Relaxed structures: R-3 CaSnO3(10-14) on Fm-3m Li2Te(110)

2 cells of CaSnO3(10-14) on 3 of Li2Te(110), with [20-2-1] along [1-1-2]; the film is strained by +2.0% and −2.4% in the plane and +0.2% along its normal. The learned potential PET-MAD placed the film on the substrate, for up to three pairs of terminations. DFT then relaxed up to 6 Å on each side of the interface, with the rest of the substrate held and the rest of the film rigid, and the same atoms of each slab alone.

The interface (28 Ca, 48 Li, 84 O, 28 Sn and 24 Te atoms), relaxed in r2SCAN+rVV10:
212
Lattice="4.5849 6.484 0 -9.1698 6.484 0 0 0 51.2" pbc="T T F"
Te -2.284 3.242 6.684
Te -6.869 9.726 6.684
Te -2.284 9.726 6.684
Li 0.009 1.809 6.856
Li -4.578 4.674 6.858
Li 0.007 4.674 6.858
Li -4.576 8.293 6.856
Li 0.009 8.293 6.856
Li -4.578 11.158 6.858
Te -9.167 6.484 8.945
Te -4.582 6.484 8.945
Te 0.003 6.484 8.945
Li -2.291 1.647 8.962
Li -2.292 4.837 8.957
Li 2.293 4.837 8.957
Li -6.876 8.131 8.962
Li -2.291 8.131 8.962
Li -2.292 11.321 8.957
Li 0 1.621 11.252
Te -2.292 3.242 11.252
Te 2.292 3.242 11.252
Li -4.585 4.863 11.252
Li 0 4.863 11.252
Li -4.585 8.105 11.252
Li 0 8.105 11.252
Te -2.292 9.726 11.252
Li -4.585 11.347 11.252
Te 0 0 13.544
Li -2.292 1.621 13.544
Li -6.877 4.863 13.544
Li -2.292 4.863 13.544
Li 2.292 4.863 13.544
Te -4.585 6.484 13.544
Te 0 6.484 13.544
Li -6.877 8.105 13.544
Li -2.292 8.105 13.544
Li 0 1.621 15.837
Te -2.292 3.242 15.837
Te 2.292 3.242 15.837
Li -4.585 4.863 15.837
Li 0 4.863 15.837
Li -4.585 8.105 15.837
Li 0 8.105 15.837
Te -2.292 9.726 15.837
Li -4.585 11.347 15.837
Te 0 0 18.129
Li -2.292 1.621 18.129
Li -6.877 4.863 18.129
Li -2.292 4.863 18.129
Li 2.292 4.863 18.129
Te -4.585 6.484 18.129
Te 0 6.484 18.129
Li -6.877 8.105 18.129
Li -2.292 8.105 18.129
Li 0.021 8.375 20.165
Li -4.631 4.757 20.326
Li 0.04 1.664 20.426
Li 0.01 4.828 20.357
Li -4.654 7.97 20.405
Te -2.41 9.683 20.401
Li -4.556 11.393 20.414
Te -2.228 3.278 20.54
Te -6.826 9.745 20.462
Te -0.083 6.817 22.285
Li 2.198 5.007 22.586
Te -4.701 6.095 22.574
Li -2.602 7.929 22.567
Te -8.987 6.587 22.67
Li -2.098 5.161 22.941
Li 2.319 7.903 22.892
Li -6.469 8.335 22.904
Li -2.432 11.149 22.867
O 1.469 4.65 24.228
O -2.917 8.165 24.354
O 2.035 7.725 24.838
O -5.894 8.747 24.794
O -2.542 10.856 24.811
O -1.509 5.317 24.881
Sn 0.504 6.331 25.024
Ca -6.306 6.47 25.317
Sn -4.014 9.591 25.296
Ca -0.608 9.828 25.531
Ca -1.636 3.188 25.562
Ca 3.936 6.639 25.598
Sn 2.004 3.57 25.815
Sn -2.622 6.767 25.806
O 0.368 2.329 26.053
O -4.328 5.627 26.098
O -0.724 7.623 26.113
O -5.282 10.939 26.17
O 1.155 5.294 26.741
O -3.464 8.462 26.889
O -7.713 6.5 27.141
O -3.199 3.241 27.152
O -2.286 6.086 27.797
O 3.341 7.318 27.84
O -6.861 9.376 27.802
O -1.261 10.521 27.827
Sn 0.656 1.728 28.086
Sn -3.964 4.972 28.087
Ca 3.043 5.11 28.349
Ca -1.549 8.317 28.335
Ca -0.255 5.35 28.537
Ca -4.886 8.553 28.621
Sn -2.484 2.203 28.782
Sn -7.061 5.429 28.767
O -0.601 3.137 28.952
O -5.189 6.342 29.025
O 0.459 7.534 29.114
O -4.136 10.781 29.112
O -3.275 3.928 29.737
O -7.86 7.17 29.737
O 1.628 5.159 30.126
O -2.957 8.401 30.126
O -2.095 1.551 30.771
O -6.68 4.793 30.771
O -1.043 5.954 30.847
O -5.628 9.196 30.847
Sn 0.833 6.887 31.09
Sn -3.752 10.129 31.09
Ca -1.361 3.757 31.293
Ca -5.946 6.999 31.293
Ca -0.087 0.744 31.553
Ca -4.671 3.986 31.553
Sn 2.304 4.099 31.757
Sn -2.281 7.341 31.757
O -0.406 8.272 32.002
O -4.99 11.514 32.002
O 0.647 2.951 32.076
O -3.938 6.193 32.076
O 1.506 5.825 32.721
O -3.079 9.068 32.721
O -2.761 3.815 33.11
O -7.346 7.057 33.11
O -0.847 1.368 33.831
O -5.432 4.61 33.831
O -1.899 6.691 33.755
O -6.484 9.933 33.755
Sn 1.029 2.301 34.074
Sn -3.556 5.543 34.074
Ca 3.42 5.655 34.277
Ca -1.165 8.897 34.277
Ca 0.109 5.884 34.537
Ca -4.476 9.126 34.537
Sn -2.085 2.755 34.742
Sn -6.67 5.997 34.742
O -0.21 3.686 34.986
O -4.795 6.928 34.986
O 0.843 8.091 35.06
O -3.742 11.333 35.06
O -2.883 4.482 35.705
O -7.468 7.724 35.705
O 2.02 5.713 36.094
O -2.565 8.955 36.094
O -1.703 2.105 36.739
O -6.288 5.347 36.739
O -0.651 6.508 36.815
O -5.236 9.75 36.815
Sn 1.225 7.441 37.058
Sn -3.36 10.683 37.058
Ca -0.969 4.311 37.261
Ca -5.554 7.553 37.261
Ca 0.305 1.298 37.521
Ca -4.28 4.54 37.521
Sn 2.696 4.653 37.726
Sn -1.889 7.895 37.726
O 1.039 3.505 38.044
O -3.546 6.747 38.044
O -0.014 8.826 37.97
O -4.599 12.068 37.97
O 1.898 6.38 38.689
O -2.687 9.622 38.689
O -2.369 4.369 39.078
O -6.954 7.611 39.078
O -1.516 7.25 39.709
O -6.101 10.492 39.709
O -0.46 1.941 39.823
O -5.045 5.183 39.823
Sn 1.421 2.858 40.048
Sn -3.164 6.1 40.048
Ca 3.819 6.217 40.232
Ca -0.766 9.459 40.232
Ca 0.497 6.463 40.461
Ca -4.088 9.705 40.461
Sn -1.705 3.322 40.734
Sn -6.29 6.564 40.734
O 0.177 4.251 40.963
O -4.408 7.493 40.963
O 1.236 8.658 41.029
O -3.349 11.9 41.029
O -2.515 5.024 41.683
O -7.1 8.266 41.683
O 2.349 6.272 41.928
O -2.236 9.514 41.928
O -0.324 7.057 42.703
O -4.909 10.299 42.703
O -1.346 2.727 42.802
O -5.931 5.969 42.802
Sn 1.561 7.973 43.034
Sn -3.023 11.215 43.034
Ca -0.341 4.884 43.168
Ca -4.926 8.126 43.168
Ca 0.636 1.813 43.444
Ca -3.949 5.055 43.444
Sn 2.994 5.222 43.57
Sn -1.591 8.464 43.57
O 1.552 3.865 43.936
O -3.033 7.107 43.936
O 0.297 9.342 43.86
O -4.288 12.584 43.86
O 2.14 6.79 44.537
O -2.445 10.032 44.537

The strained slab of R-3 CaSnO3(10-14) alone (28 Ca, 84 O and 28 Sn atoms), relaxed in r2SCAN+rVV10:
140
Lattice="4.5849 6.484 0 -9.1698 6.484 0 0 0 33.6" pbc="T T F"
O 1.387 4.753 6.681
O -3.198 7.996 6.68
O 1.97 7.67 7.287
O -2.615 10.912 7.287
O -1.349 5.444 7.356
O -5.934 8.685 7.355
Sn 0.533 6.314 7.65
Sn -4.052 9.556 7.65
Ca -1.697 3.246 7.753
Ca -6.282 6.487 7.753
Ca 3.868 6.654 8.038
Ca -0.718 9.896 8.038
Sn 1.973 3.57 8.18
Sn -2.613 6.812 8.18
O 0.291 2.335 8.404
O -4.294 5.576 8.404
O -0.729 7.723 8.509
O -5.314 10.966 8.51
O 1.179 5.274 9.285
O -3.406 8.516 9.285
O -3.12 3.274 9.528
O -7.705 6.515 9.528
O -2.294 6.122 10.18
O 3.354 7.289 10.246
O -6.879 9.365 10.18
O -1.231 10.531 10.246
Sn 0.651 1.732 10.471
Sn -3.934 4.974 10.471
Ca 3.036 5.078 10.752
Ca -1.549 8.32 10.752
Ca -0.292 5.324 10.985
Ca -4.877 8.566 10.985
Sn -2.472 2.199 11.163
Sn -7.056 5.441 11.163
O -0.592 3.112 11.381
O -5.177 6.354 11.381
O 0.465 7.536 11.501
O -4.119 10.779 11.501
O -3.271 3.929 12.13
O -7.856 7.171 12.13
O 1.633 5.161 12.519
O -2.952 8.403 12.519
O -2.091 1.553 13.164
O -6.675 4.795 13.164
O -1.038 5.956 13.24
O -5.623 9.198 13.24
Sn 0.837 6.889 13.483
Sn -3.748 10.131 13.483
Ca -1.357 3.759 13.687
Ca -5.941 7.001 13.687
Ca -0.082 0.745 13.947
Ca -4.667 3.987 13.947
Sn 2.309 4.101 14.151
Sn -2.276 7.343 14.151
O -0.401 8.274 14.395
O -4.986 11.516 14.395
O 0.651 2.952 14.47
O -3.934 6.194 14.47
O 1.51 5.827 15.114
O -3.075 9.069 15.114
O -2.756 3.817 15.503
O -7.341 7.059 15.503
O -1.895 6.693 16.148
O -6.479 9.935 16.148
O -0.843 1.37 16.224
O -5.427 4.612 16.224
Sn 1.033 2.303 16.467
Sn -3.552 5.545 16.467
Ca 3.424 5.657 16.671
Ca -1.161 8.899 16.671
Ca 0.114 5.885 16.931
Ca -4.471 9.127 16.931
Sn -2.08 2.757 17.135
Sn -6.665 5.999 17.135
O -0.205 3.688 17.38
O -4.79 6.93 17.38
O 0.847 8.092 17.454
O -3.738 11.334 17.454
O -2.879 4.483 18.098
O -7.464 7.725 18.098
O 2.025 5.715 18.487
O -2.56 8.957 18.487
O -1.699 2.107 19.132
O -6.284 5.349 19.132
O -0.647 6.51 19.209
O -5.232 9.752 19.209
Sn 1.229 7.443 19.451
Sn -3.356 10.685 19.451
Ca -0.965 4.313 19.655
Ca -5.55 7.555 19.655
Ca 0.31 1.299 19.915
Ca -4.275 4.542 19.915
Sn 2.7 4.655 20.119
Sn -1.885 7.897 20.119
O 1.043 3.506 20.438
O -3.542 6.748 20.438
O -0.009 8.828 20.364
O -4.594 12.07 20.364
O 1.902 6.381 21.082
O -2.683 9.623 21.082
O -2.365 4.371 21.471
O -6.949 7.613 21.471
O -1.511 7.251 22.103
O -6.096 10.493 22.103
O -0.456 1.942 22.217
O -5.04 5.184 22.217
Sn 1.425 2.86 22.442
Sn -3.16 6.102 22.442
Ca 3.823 6.218 22.626
Ca -0.762 9.46 22.626
Ca 0.501 6.464 22.854
Ca -4.084 9.707 22.854
Sn -1.701 3.324 23.128
Sn -6.286 6.565 23.128
O 0.181 4.253 23.356
O -4.403 7.495 23.356
O 1.24 8.66 23.422
O -3.345 11.902 23.422
O -2.511 5.025 24.077
O -7.096 8.268 24.077
O 2.354 6.274 24.322
O -2.231 9.516 24.322
O -0.319 7.059 25.096
O -4.904 10.301 25.096
O -1.341 2.729 25.195
O -5.926 5.971 25.195
Sn 1.566 7.975 25.428
Sn -3.019 11.217 25.428
Ca -0.337 4.886 25.562
Ca -4.922 8.128 25.562
Ca 0.64 1.815 25.837
Ca -3.945 5.057 25.837
Sn 2.998 5.223 25.963
Sn -1.587 8.466 25.963
O 1.556 3.867 26.33
O -3.029 7.109 26.33
O 0.302 9.344 26.254
O -4.283 12.586 26.254
O 2.145 6.792 26.93
O -2.44 10.034 26.93
